Relaxed structures from a DFT study of these cases:
- a single Ru adatom on bare TiC(100)
- a 2-atom Ru cluster on bare TiC(100)
- a 3-atom Ru cluster on bare TiC(100)
- a 4-atom Ru cluster on bare TiC(100)
- a 5-atom Ru cluster on bare TiC(100)
- a 6-atom Ru cluster on bare TiC(100)

They can include metastable forms and reference structures, such as a clean host or a free molecule. Learned potentials proposed many of the starting structures, and made any amorphous part.

A slab (C52Ru4Ti52, net moment 3.9 μB), relaxed in PBEsol with the first 52 atoms held:
108
Lattice="11.0156 0 0 0 11.0156 0 0 0 25" pbc="T T F"
C 0 0 2
Ti 2.118 0.424 2
C 4.237 0.847 2
Ti 6.355 1.271 2
C 8.474 1.695 2
Ti 10.592 2.118 2
C 1.695 2.542 2
Ti 3.813 2.966 2
C 5.932 3.389 2
Ti 8.05 3.813 2
C 10.168 4.237 2
Ti 1.271 4.66 2
C 3.389 5.084 2
Ti 5.508 5.508 2
C 7.626 5.932 2
Ti 9.745 6.355 2
C 0.847 6.779 2
Ti 2.966 7.202 2
C 5.084 7.626 2
Ti 7.202 8.05 2
C 9.321 8.474 2
Ti 0.424 8.897 2
C 2.542 9.321 2
Ti 4.66 9.745 2
C 6.779 10.168 2
Ti 8.897 10.592 2
Ti 0 0 4.16
C 2.118 0.424 4.16
Ti 4.237 0.847 4.16
C 6.355 1.271 4.16
Ti 8.474 1.695 4.16
C 10.592 2.118 4.16
Ti 1.695 2.542 4.16
C 3.813 2.966 4.16
Ti 5.932 3.389 4.16
C 8.05 3.813 4.16
Ti 10.168 4.237 4.16
C 1.271 4.66 4.16
Ti 3.389 5.084 4.16
C 5.508 5.508 4.16
Ti 7.626 5.932 4.16
C 9.745 6.355 4.16
Ti 0.847 6.779 4.16
C 2.966 7.202 4.16
Ti 5.084 7.626 4.16
C 7.202 8.05 4.16
Ti 9.321 8.474 4.16
C 0.424 8.897 4.16
Ti 2.542 9.321 4.16
C 4.66 9.745 4.16
Ti 6.779 10.168 4.16
C 8.897 10.592 4.16
C 11.006 0.005 6.306
Ti 2.116 0.434 6.282
C 4.242 0.857 6.306
Ti 6.362 1.276 6.266
C 8.47 1.698 6.289
Ti 10.587 2.125 6.266
C 1.692 2.544 6.303
Ti 3.816 2.969 6.266
C 5.934 3.393 6.289
Ti 8.05 3.813 6.265
C 10.165 4.233 6.289
Ti 1.268 4.657 6.266
C 3.392 5.082 6.303
Ti 5.513 5.501 6.266
C 7.63 5.929 6.289
Ti 9.738 6.35 6.266
C 0.842 6.769 6.306
Ti 2.968 7.192 6.282
C 5.094 7.621 6.306
Ti 7.206 8.047 6.266
C 9.319 8.471 6.303
Ti 0.413 8.895 6.282
C 2.542 9.321 6.257
Ti 4.671 9.747 6.282
C 6.781 10.171 6.303
Ti 8.894 10.595 6.266
Ti 8.463 1.715 8.347
Ti 5.952 3.4 8.347
Ti 10.148 4.226 8.347
Ti 7.637 5.911 8.347
Ti 2.542 9.321 8.305
Ti 10.936 0.055 8.364
Ti 4.292 0.927 8.364
Ti 1.676 2.591 8.363
Ti 3.408 5.035 8.363
Ti 0.792 6.699 8.364
Ti 5.164 7.571 8.364
Ti 9.272 8.455 8.363
Ti 6.828 10.187 8.363
C 2.11 0.453 8.5
C 6.36 1.289 8.471
C 10.574 2.124 8.471
C 3.824 2.984 8.47
C 8.05 3.813 8.459
C 1.26 4.643 8.47
C 5.526 5.503 8.471
C 9.739 6.337 8.471
C 2.974 7.173 8.5
C 7.22 8.039 8.47
C 0.394 8.889 8.5
C 4.69 9.752 8.5
C 8.879 10.603 8.47
Ru 2.87 7.683 10.34
Ru 0.904 8.992 10.34
Ru 4.18 9.649 10.34
Ru 2.214 10.959 10.34

A slab (C52Ru4Ti52, net moment 2.4 μB), relaxed in RPBE with the first 52 atoms held:
108
Lattice="11.0156 0 0 0 11.0156 0 0 0 25" pbc="T T F"
C 0 0 2
Ti 2.118 0.424 2
C 4.237 0.847 2
Ti 6.355 1.271 2
C 8.474 1.695 2
Ti 10.592 2.118 2
C 1.695 2.542 2
Ti 3.813 2.966 2
C 5.932 3.389 2
Ti 8.05 3.813 2
C 10.168 4.237 2
Ti 1.271 4.66 2
C 3.389 5.084 2
Ti 5.508 5.508 2
C 7.626 5.932 2
Ti 9.745 6.355 2
C 0.847 6.779 2
Ti 2.966 7.202 2
C 5.084 7.626 2
Ti 7.202 8.05 2
C 9.321 8.474 2
Ti 0.424 8.897 2
C 2.542 9.321 2
Ti 4.66 9.745 2
C 6.779 10.168 2
Ti 8.897 10.592 2
Ti 0 0 4.16
C 2.118 0.424 4.16
Ti 4.237 0.847 4.16
C 6.355 1.271 4.16
Ti 8.474 1.695 4.16
C 10.592 2.118 4.16
Ti 1.695 2.542 4.16
C 3.813 2.966 4.16
Ti 5.932 3.389 4.16
C 8.05 3.813 4.16
Ti 10.168 4.237 4.16
C 1.271 4.66 4.16
Ti 3.389 5.084 4.16
C 5.508 5.508 4.16
Ti 7.626 5.932 4.16
C 9.745 6.355 4.16
Ti 0.847 6.779 4.16
C 2.966 7.202 4.16
Ti 5.084 7.626 4.16
C 7.202 8.05 4.16
Ti 9.321 8.474 4.16
C 0.424 8.897 4.16
Ti 2.542 9.321 4.16
C 4.66 9.745 4.16
Ti 6.779 10.168 4.16
C 8.897 10.592 4.16
Ti 2.119 0.412 6.315
Ti 6.36 1.275 6.316
Ti 10.59 2.116 6.313
C 1.687 2.519 6.338
Ti 3.812 2.953 6.336
Ti 8.038 3.818 6.323
C 10.154 4.236 6.348
Ti 1.247 4.652 6.328
C 3.38 5.083 6.31
Ti 5.501 5.514 6.332
Ti 9.738 6.364 6.319
Ti 2.974 7.197 6.31
C 5.084 7.629 6.34
Ti 7.214 8.061 6.306
C 9.323 8.476 6.341
Ti 0.434 8.893 6.327
Ti 4.665 9.752 6.308
C 6.788 10.179 6.335
Ti 8.906 10.599 6.315
C 4.243 0.842 6.352
C 8.478 1.699 6.351
C 5.931 3.396 6.372
C 7.617 5.938 6.362
C 0.85 6.78 6.382
C 2.55 9.303 6.366
C 0.003 11.011 6.353
Ti 10.079 4.244 8.445
Ti 3.31 5.02 8.387
Ti 5.156 7.734 8.428
Ti 9.313 8.494 8.441
Ti 6.808 10.193 8.431
Ti 4.267 0.794 8.454
Ti 8.476 1.69 8.455
Ti 1.677 2.397 8.461
Ti 5.971 3.375 8.49
Ti 7.624 5.971 8.471
Ti 0.785 6.825 8.503
Ti 2.558 9.323 8.481
Ti 11.005 10.988 8.457
C 2.13 0.368 8.576
C 6.377 1.28 8.583
C 10.601 2.115 8.649
C 3.81 2.92 8.607
C 8.033 3.821 8.571
C 1.197 4.674 8.569
C 9.723 6.371 8.58
C 7.228 8.091 8.556
C 0.431 8.887 8.582
C 4.689 9.771 8.553
C 8.91 10.597 8.567
C 5.493 5.555 8.715
C 3.041 7.184 8.845
Ru 4.192 6.114 10.285
Ru 1.187 4.098 10.386
Ru 3.68 3.418 10.518
Ru 2.674 5.239 11.839

A slab (C52Ru4Ti52, net moment 1.7 μB), relaxed in PBEsol with the first 52 atoms held:
108
Lattice="11.0156 0 0 0 11.0156 0 0 0 25" pbc="T T F"
C 0 0 2
Ti 2.118 0.424 2
C 4.237 0.847 2
Ti 6.355 1.271 2
C 8.474 1.695 2
Ti 10.592 2.118 2
C 1.695 2.542 2
Ti 3.813 2.966 2
C 5.932 3.389 2
Ti 8.05 3.813 2
C 10.168 4.237 2
Ti 1.271 4.66 2
C 3.389 5.084 2
Ti 5.508 5.508 2
C 7.626 5.932 2
Ti 9.745 6.355 2
C 0.847 6.779 2
Ti 2.966 7.202 2
C 5.084 7.626 2
Ti 7.202 8.05 2
C 9.321 8.474 2
Ti 0.424 8.897 2
C 2.542 9.321 2
Ti 4.66 9.745 2
C 6.779 10.168 2
Ti 8.897 10.592 2
Ti 0 0 4.16
C 2.118 0.424 4.16
Ti 4.237 0.847 4.16
C 6.355 1.271 4.16
Ti 8.474 1.695 4.16
C 10.592 2.118 4.16
Ti 1.695 2.542 4.16
C 3.813 2.966 4.16
Ti 5.932 3.389 4.16
C 8.05 3.813 4.16
Ti 10.168 4.237 4.16
C 1.271 4.66 4.16
Ti 3.389 5.084 4.16
C 5.508 5.508 4.16
Ti 7.626 5.932 4.16
C 9.745 6.355 4.16
Ti 0.847 6.779 4.16
C 2.966 7.202 4.16
Ti 5.084 7.626 4.16
C 7.202 8.05 4.16
Ti 9.321 8.474 4.16
C 0.424 8.897 4.16
Ti 2.542 9.321 4.16
C 4.66 9.745 4.16
Ti 6.779 10.168 4.16
C 8.897 10.592 4.16
C 3.379 5.082 6.248
Ti 2.119 0.41 6.267
C 4.244 0.84 6.3
Ti 6.36 1.275 6.27
C 8.477 1.699 6.298
Ti 10.589 2.114 6.269
C 1.686 2.514 6.284
Ti 3.811 2.948 6.284
C 5.931 3.395 6.317
Ti 8.037 3.818 6.275
C 10.15 4.236 6.295
Ti 1.24 4.652 6.273
Ti 5.504 5.514 6.288
C 7.617 5.939 6.309
Ti 9.736 6.365 6.271
C 0.848 6.781 6.325
Ti 2.976 7.2 6.277
C 5.086 7.63 6.286
Ti 7.217 8.063 6.26
C 9.323 8.477 6.289
Ti 0.434 8.894 6.278
C 2.551 9.305 6.311
Ti 4.667 9.754 6.26
C 6.789 10.18 6.284
Ti 8.906 10.6 6.269
C 0.003 11.01 6.299
Ti 3.289 5.01 8.278
Ti 5.163 7.748 8.335
Ti 9.316 8.494 8.347
Ti 6.811 10.196 8.338
Ti 4.268 0.795 8.362
Ti 8.475 1.692 8.36
Ti 1.678 2.388 8.363
Ti 5.967 3.375 8.393
Ti 10.079 4.244 8.351
C 1.186 4.678 8.434
Ti 7.626 5.972 8.376
Ti 0.785 6.824 8.4
Ti 2.561 9.324 8.382
C 4.691 9.777 8.449
Ti 11.006 10.986 8.361
C 2.129 0.365 8.468
C 6.378 1.281 8.473
C 10.604 2.114 8.531
C 3.805 2.915 8.487
C 8.032 3.82 8.465
C 9.722 6.37 8.472
C 7.235 8.096 8.45
C 0.433 8.886 8.474
C 8.911 10.598 8.461
C 5.492 5.553 8.587
C 3.05 7.176 8.686
Ru 4.216 6.115 10.099
Ru 1.241 4.125 10.223
Ru 3.692 3.449 10.352
Ru 2.712 5.266 11.62

A slab (C52Ru5Ti52, net moment 3.3 μB), relaxed in r2SCAN+rVV10 with the first 52 atoms held:
109
Lattice="11.0156 0 0 0 11.0156 0 0 0 25" pbc="T T F"
C 0 0 2
Ti 2.118 0.424 2
C 4.237 0.847 2
Ti 6.355 1.271 2
C 8.474 1.695 2
Ti 10.592 2.118 2
C 1.695 2.542 2
Ti 3.813 2.966 2
C 5.932 3.389 2
Ti 8.05 3.813 2
C 10.168 4.237 2
Ti 1.271 4.66 2
C 3.389 5.084 2
Ti 5.508 5.508 2
C 7.626 5.932 2
Ti 9.745 6.355 2
C 0.847 6.779 2
Ti 2.966 7.202 2
C 5.084 7.626 2
Ti 7.202 8.05 2
C 9.321 8.474 2
Ti 0.424 8.897 2
C 2.542 9.321 2
Ti 4.66 9.745 2
C 6.779 10.168 2
Ti 8.897 10.592 2
Ti 0 0 4.16
C 2.118 0.424 4.16
Ti 4.237 0.847 4.16
C 6.355 1.271 4.16
Ti 8.474 1.695 4.16
C 10.592 2.118 4.16
Ti 1.695 2.542 4.16
C 3.813 2.966 4.16
Ti 5.932 3.389 4.16
C 8.05 3.813 4.16
Ti 10.168 4.237 4.16
C 1.271 4.66 4.16
Ti 3.389 5.084 4.16
C 5.508 5.508 4.16
Ti 7.626 5.932 4.16
C 9.745 6.355 4.16
Ti 0.847 6.779 4.16
C 2.966 7.202 4.16
Ti 5.084 7.626 4.16
C 7.202 8.05 4.16
Ti 9.321 8.474 4.16
C 0.424 8.897 4.16
Ti 2.542 9.321 4.16
C 4.66 9.745 4.16
Ti 6.779 10.168 4.16
C 8.897 10.592 4.16
Ti 2.128 0.413 6.296
C 4.245 0.844 6.329
Ti 6.36 1.272 6.291
C 8.466 1.69 6.325
Ti 10.579 2.109 6.309
C 1.701 2.543 6.278
Ti 3.817 2.968 6.298
C 5.928 3.393 6.332
Ti 8.043 3.818 6.281
C 10.154 4.248 6.325
Ti 1.269 4.669 6.3
C 3.39 5.09 6.335
Ti 5.511 5.513 6.286
C 7.619 5.936 6.315
Ti 9.74 6.359 6.281
C 0.848 6.775 6.327
Ti 2.969 7.201 6.283
C 5.086 7.629 6.316
Ti 7.204 8.054 6.29
C 9.319 8.473 6.333
Ti 0.422 8.895 6.285
C 2.55 9.315 6.324
Ti 4.666 9.737 6.281
C 6.785 10.168 6.333
Ti 8.898 10.598 6.303
C 11.011 10.998 6.313
Ti 1.692 2.539 8.333
Ti 4.308 0.8 8.4
Ti 8.405 1.738 8.44
C 10.595 2.144 8.424
Ti 5.958 3.414 8.406
Ti 10.086 4.299 8.396
Ti 3.433 5.154 8.411
Ti 7.603 5.95 8.39
Ti 0.839 6.82 8.4
Ti 5.098 7.628 8.39
Ti 9.315 8.422 8.404
Ti 2.572 9.264 8.396
Ti 6.747 10.145 8.407
Ti 0.011 10.92 8.418
C 2.139 0.382 8.51
C 6.346 1.28 8.507
C 8.024 3.833 8.509
C 5.505 5.526 8.508
C 9.726 6.364 8.505
C 2.979 7.21 8.509
C 7.202 8.05 8.509
C 0.441 8.86 8.498
C 4.683 9.742 8.511
C 3.826 2.978 8.574
C 1.257 4.676 8.57
C 8.89 10.585 8.613
Ru 10.939 2.042 10.295
Ru 9.323 0.145 10.397
Ru 1.957 0.826 10.388
Ru 3.265 2.817 10.434
Ru 1.267 4.127 10.419

A slab (C52Ru5Ti52, net moment 2.1 μB), relaxed in r2SCAN+rVV10 with the first 52 atoms held:
109
Lattice="11.0156 0 0 0 11.0156 0 0 0 25" pbc="T T F"
C 0 0 2
Ti 2.118 0.424 2
C 4.237 0.847 2
Ti 6.355 1.271 2
C 8.474 1.695 2
Ti 10.592 2.118 2
C 1.695 2.542 2
Ti 3.813 2.966 2
C 5.932 3.389 2
Ti 8.05 3.813 2
C 10.168 4.237 2
Ti 1.271 4.66 2
C 3.389 5.084 2
Ti 5.508 5.508 2
C 7.626 5.932 2
Ti 9.745 6.355 2
C 0.847 6.779 2
Ti 2.966 7.202 2
C 5.084 7.626 2
Ti 7.202 8.05 2
C 9.321 8.474 2
Ti 0.424 8.897 2
C 2.542 9.321 2
Ti 4.66 9.745 2
C 6.779 10.168 2
Ti 8.897 10.592 2
Ti 0 0 4.16
C 2.118 0.424 4.16
Ti 4.237 0.847 4.16
C 6.355 1.271 4.16
Ti 8.474 1.695 4.16
C 10.592 2.118 4.16
Ti 1.695 2.542 4.16
C 3.813 2.966 4.16
Ti 5.932 3.389 4.16
C 8.05 3.813 4.16
Ti 10.168 4.237 4.16
C 1.271 4.66 4.16
Ti 3.389 5.084 4.16
C 5.508 5.508 4.16
Ti 7.626 5.932 4.16
C 9.745 6.355 4.16
Ti 0.847 6.779 4.16
C 2.966 7.202 4.16
Ti 5.084 7.626 4.16
C 7.202 8.05 4.16
Ti 9.321 8.474 4.16
C 0.424 8.897 4.16
Ti 2.542 9.321 4.16
C 4.66 9.745 4.16
Ti 6.779 10.168 4.16
C 8.897 10.592 4.16
Ti 6.355 1.271 6.216
Ti 2.104 0.418 6.279
C 4.246 0.85 6.313
C 8.464 1.692 6.313
Ti 10.607 2.124 6.279
C 1.698 2.546 6.332
Ti 3.817 2.964 6.299
C 5.934 3.38 6.313
Ti 8.048 3.81 6.299
C 10.165 4.241 6.334
Ti 1.277 4.664 6.294
C 3.385 5.08 6.334
Ti 5.502 5.522 6.279
C 7.63 5.928 6.331
Ti 9.748 6.349 6.294
C 0.847 6.779 6.319
Ti 2.962 7.208 6.294
C 5.08 7.63 6.332
Ti 7.208 8.035 6.279
C 9.325 8.477 6.334
Ti 0.418 8.894 6.294
C 2.546 9.317 6.334
Ti 4.662 9.748 6.299
C 6.776 10.178 6.313
Ti 8.894 10.594 6.299
C 11.012 11.012 6.332
Ti 4.089 0.819 8.383
Ti 8.621 1.724 8.383
Ti 1.661 2.554 8.409
Ti 5.903 3.537 8.383
Ti 10.206 4.266 8.414
Ti 3.36 5.122 8.414
Ti 7.638 5.965 8.409
Ti 0.847 6.779 8.392
Ti 5.072 7.593 8.409
Ti 9.35 8.436 8.414
Ti 2.505 9.291 8.414
Ti 6.808 10.021 8.383
Ti 0.033 11.004 8.409
C 2.09 0.416 8.491
C 10.62 2.126 8.491
C 1.262 4.667 8.508
C 5.501 5.536 8.491
C 9.751 6.364 8.508
C 2.959 7.194 8.508
C 7.21 8.022 8.491
C 0.432 8.891 8.508
C 3.81 2.971 8.659
C 8.055 3.817 8.659
C 4.655 9.741 8.659
C 8.901 10.587 8.659
C 6.355 1.271 9.276
Ru 7.844 0.277 10.318
Ru 4.866 2.266 10.318
Ru 7.35 2.76 10.318
Ru 5.361 10.798 10.318
Ru 6.355 1.272 12.211

A slab (C52Ru5Ti52, net moment 9.3 μB), relaxed in r2SCAN+rVV10 with the first 52 atoms held:
109
Lattice="11.0156 0 0 0 11.0156 0 0 0 25" pbc="T T F"
C 0 0 2
Ti 2.118 0.424 2
C 4.237 0.847 2
Ti 6.355 1.271 2
C 8.474 1.695 2
Ti 10.592 2.118 2
C 1.695 2.542 2
Ti 3.813 2.966 2
C 5.932 3.389 2
Ti 8.05 3.813 2
C 10.168 4.237 2
Ti 1.271 4.66 2
C 3.389 5.084 2
Ti 5.508 5.508 2
C 7.626 5.932 2
Ti 9.745 6.355 2
C 0.847 6.779 2
Ti 2.966 7.202 2
C 5.084 7.626 2
Ti 7.202 8.05 2
C 9.321 8.474 2
Ti 0.424 8.897 2
C 2.542 9.321 2
Ti 4.66 9.745 2
C 6.779 10.168 2
Ti 8.897 10.592 2
Ti 0 0 4.16
C 2.118 0.424 4.16
Ti 4.237 0.847 4.16
C 6.355 1.271 4.16
Ti 8.474 1.695 4.16
C 10.592 2.118 4.16
Ti 1.695 2.542 4.16
C 3.813 2.966 4.16
Ti 5.932 3.389 4.16
C 8.05 3.813 4.16
Ti 10.168 4.237 4.16
C 1.271 4.66 4.16
Ti 3.389 5.084 4.16
C 5.508 5.508 4.16
Ti 7.626 5.932 4.16
C 9.745 6.355 4.16
Ti 0.847 6.779 4.16
C 2.966 7.202 4.16
Ti 5.084 7.626 4.16
C 7.202 8.05 4.16
Ti 9.321 8.474 4.16
C 0.424 8.897 4.16
Ti 2.542 9.321 4.16
C 4.66 9.745 4.16
Ti 6.779 10.168 4.16
C 8.897 10.592 4.16
C 11.007 0.004 6.329
Ti 2.117 0.428 6.312
C 4.241 0.856 6.33
Ti 6.359 1.275 6.288
C 8.47 1.697 6.315
Ti 10.588 2.122 6.288
C 1.692 2.546 6.326
Ti 3.816 2.967 6.289
C 5.934 3.393 6.315
Ti 8.05 3.813 6.285
C 10.166 4.234 6.315
Ti 1.268 4.659 6.289
C 3.392 5.08 6.326
Ti 5.512 5.504 6.288
C 7.63 5.929 6.315
Ti 9.741 6.351 6.288
C 0.843 6.77 6.329
Ti 2.967 7.198 6.312
C 5.093 7.622 6.33
Ti 7.204 8.047 6.289
C 9.318 8.471 6.327
Ti 0.42 8.896 6.313
C 2.542 9.321 6.301
Ti 4.665 9.745 6.313
C 6.782 10.171 6.326
Ti 8.896 10.595 6.289
Ti 10.939 0.052 8.415
Ti 4.288 0.924 8.415
Ti 8.46 1.714 8.39
Ti 1.678 2.584 8.402
Ti 5.951 3.402 8.39
Ti 10.149 4.224 8.39
Ti 3.406 5.042 8.402
Ti 7.639 5.912 8.39
Ti 0.796 6.702 8.415
Ti 5.16 7.575 8.415
Ti 9.279 8.457 8.402
Ti 2.543 9.321 8.39
Ti 6.821 10.185 8.402
C 2.109 0.458 8.502
C 6.359 1.29 8.503
C 10.572 2.122 8.503
C 3.824 2.982 8.502
C 8.05 3.813 8.496
C 1.26 4.644 8.502
C 5.527 5.504 8.503
C 9.741 6.336 8.503
C 2.975 7.168 8.502
C 7.219 8.039 8.501
C 0.39 8.888 8.504
C 4.695 9.754 8.503
C 8.88 10.603 8.501
Ru 2.186 0.065 10.411
Ru 2.896 7.56 10.411
Ru 0.786 8.966 10.411
Ru 4.297 9.675 10.413
Ru 2.544 9.321 12.177

A slab (C52Ru5Ti52, net moment 2.2 μB), relaxed in RPBE with the first 52 atoms held:
109
Lattice="11.0156 0 0 0 11.0156 0 0 0 25" pbc="T T F"
C 0 0 2
Ti 2.118 0.424 2
C 4.237 0.847 2
Ti 6.355 1.271 2
C 8.474 1.695 2
Ti 10.592 2.118 2
C 1.695 2.542 2
Ti 3.813 2.966 2
C 5.932 3.389 2
Ti 8.05 3.813 2
C 10.168 4.237 2
Ti 1.271 4.66 2
C 3.389 5.084 2
Ti 5.508 5.508 2
C 7.626 5.932 2
Ti 9.745 6.355 2
C 0.847 6.779 2
Ti 2.966 7.202 2
C 5.084 7.626 2
Ti 7.202 8.05 2
C 9.321 8.474 2
Ti 0.424 8.897 2
C 2.542 9.321 2
Ti 4.66 9.745 2
C 6.779 10.168 2
Ti 8.897 10.592 2
Ti 0 0 4.16
C 2.118 0.424 4.16
Ti 4.237 0.847 4.16
C 6.355 1.271 4.16
Ti 8.474 1.695 4.16
C 10.592 2.118 4.16
Ti 1.695 2.542 4.16
C 3.813 2.966 4.16
Ti 5.932 3.389 4.16
C 8.05 3.813 4.16
Ti 10.168 4.237 4.16
C 1.271 4.66 4.16
Ti 3.389 5.084 4.16
C 5.508 5.508 4.16
Ti 7.626 5.932 4.16
C 9.745 6.355 4.16
Ti 0.847 6.779 4.16
C 2.966 7.202 4.16
Ti 5.084 7.626 4.16
C 7.202 8.05 4.16
Ti 9.321 8.474 4.16
C 0.424 8.897 4.16
Ti 2.542 9.321 4.16
C 4.66 9.745 4.16
Ti 6.779 10.168 4.16
C 8.897 10.592 4.16
Ti 2.127 0.414 6.323
Ti 6.359 1.273 6.319
C 8.466 1.692 6.35
Ti 10.578 2.109 6.337
C 1.702 2.545 6.316
Ti 3.816 2.97 6.319
Ti 8.044 3.815 6.31
Ti 1.268 4.666 6.319
Ti 5.511 5.512 6.311
C 7.62 5.936 6.341
Ti 9.741 6.358 6.309
Ti 2.968 7.2 6.309
C 5.088 7.629 6.34
Ti 7.205 8.054 6.315
Ti 0.422 8.896 6.312
C 2.55 9.315 6.349
Ti 4.666 9.738 6.305
Ti 8.898 10.599 6.336
C 11.012 11 6.345
C 4.243 0.847 6.358
C 5.928 3.393 6.36
C 10.158 4.247 6.356
C 3.39 5.085 6.368
C 0.848 6.773 6.356
C 9.32 8.473 6.36
C 6.785 10.168 6.36
Ti 1.691 2.538 8.405
Ti 7.605 5.95 8.439
Ti 5.101 7.629 8.438
Ti 2.575 9.259 8.443
Ti 4.308 0.801 8.452
Ti 8.405 1.733 8.504
C 10.593 2.141 8.481
Ti 5.963 3.417 8.459
Ti 10.087 4.297 8.455
Ti 3.437 5.156 8.466
Ti 0.84 6.822 8.452
Ti 9.315 8.424 8.458
Ti 6.746 10.148 8.459
Ti 0.009 10.921 8.478
C 2.142 0.379 8.579
C 6.343 1.278 8.571
C 8.021 3.835 8.578
C 5.507 5.528 8.577
C 9.724 6.365 8.572
C 2.98 7.209 8.575
C 7.202 8.05 8.578
C 0.444 8.858 8.567
C 4.684 9.738 8.582
C 3.831 2.981 8.685
C 1.258 4.677 8.677
C 8.888 10.58 8.694
Ru 10.885 2.01 10.37
Ru 9.27 0.167 10.495
Ru 1.946 0.788 10.464
Ru 3.242 2.801 10.543
Ru 1.231 4.117 10.537

A slab (C52Ru5Ti52, net moment 1.2 μB), relaxed in PBEsol with the first 52 atoms held:
109
Lattice="11.0156 0 0 0 11.0156 0 0 0 25" pbc="T T F"
C 0 0 2
Ti 2.118 0.424 2
C 4.237 0.847 2
Ti 6.355 1.271 2
C 8.474 1.695 2
Ti 10.592 2.118 2
C 1.695 2.542 2
Ti 3.813 2.966 2
C 5.932 3.389 2
Ti 8.05 3.813 2
C 10.168 4.237 2
Ti 1.271 4.66 2
C 3.389 5.084 2
Ti 5.508 5.508 2
C 7.626 5.932 2
Ti 9.745 6.355 2
C 0.847 6.779 2
Ti 2.966 7.202 2
C 5.084 7.626 2
Ti 7.202 8.05 2
C 9.321 8.474 2
Ti 0.424 8.897 2
C 2.542 9.321 2
Ti 4.66 9.745 2
C 6.779 10.168 2
Ti 8.897 10.592 2
Ti 0 0 4.16
C 2.118 0.424 4.16
Ti 4.237 0.847 4.16
C 6.355 1.271 4.16
Ti 8.474 1.695 4.16
C 10.592 2.118 4.16
Ti 1.695 2.542 4.16
C 3.813 2.966 4.16
Ti 5.932 3.389 4.16
C 8.05 3.813 4.16
Ti 10.168 4.237 4.16
C 1.271 4.66 4.16
Ti 3.389 5.084 4.16
C 5.508 5.508 4.16
Ti 7.626 5.932 4.16
C 9.745 6.355 4.16
Ti 0.847 6.779 4.16
C 2.966 7.202 4.16
Ti 5.084 7.626 4.16
C 7.202 8.05 4.16
Ti 9.321 8.474 4.16
C 0.424 8.897 4.16
Ti 2.542 9.321 4.16
C 4.66 9.745 4.16
Ti 6.779 10.168 4.16
C 8.897 10.592 4.16
Ti 2.127 0.41 6.271
C 4.245 0.845 6.306
Ti 6.359 1.273 6.272
C 8.464 1.692 6.296
Ti 10.575 2.109 6.275
C 1.702 2.544 6.25
Ti 3.819 2.97 6.277
C 5.929 3.393 6.307
Ti 8.042 3.816 6.265
C 10.155 4.25 6.3
Ti 1.266 4.67 6.277
C 3.392 5.088 6.312
Ti 5.511 5.513 6.266
C 7.62 5.937 6.29
Ti 9.74 6.359 6.263
C 0.848 6.775 6.303
Ti 2.969 7.201 6.264
C 5.088 7.629 6.29
Ti 7.204 8.054 6.27
C 9.32 8.472 6.308
Ti 0.423 8.894 6.265
C 2.551 9.313 6.298
Ti 4.667 9.737 6.262
C 6.785 10.168 6.309
Ti 8.898 10.597 6.293
C 11.013 10.998 6.286
Ti 1.685 2.539 8.29
Ti 7.607 5.95 8.348
Ti 5.101 7.627 8.347
Ti 4.306 0.803 8.362
Ti 8.406 1.736 8.404
C 10.59 2.145 8.361
Ti 5.962 3.417 8.368
Ti 10.09 4.296 8.36
Ti 3.433 5.151 8.371
Ti 0.839 6.82 8.36
Ti 9.316 8.427 8.366
Ti 2.575 9.258 8.355
Ti 6.749 10.149 8.369
Ti 0.014 10.921 8.377
C 2.141 0.377 8.46
C 6.343 1.279 8.469
C 3.83 2.979 8.55
C 8.02 3.836 8.469
C 1.257 4.678 8.533
C 5.507 5.528 8.472
C 9.724 6.365 8.469
C 2.98 7.209 8.471
C 7.202 8.05 8.472
C 0.446 8.857 8.463
C 4.686 9.738 8.474
C 8.891 10.583 8.559
Ru 10.895 2.023 10.213
Ru 9.312 0.18 10.322
Ru 1.919 0.817 10.304
Ru 3.195 2.798 10.363
Ru 1.227 4.1 10.361
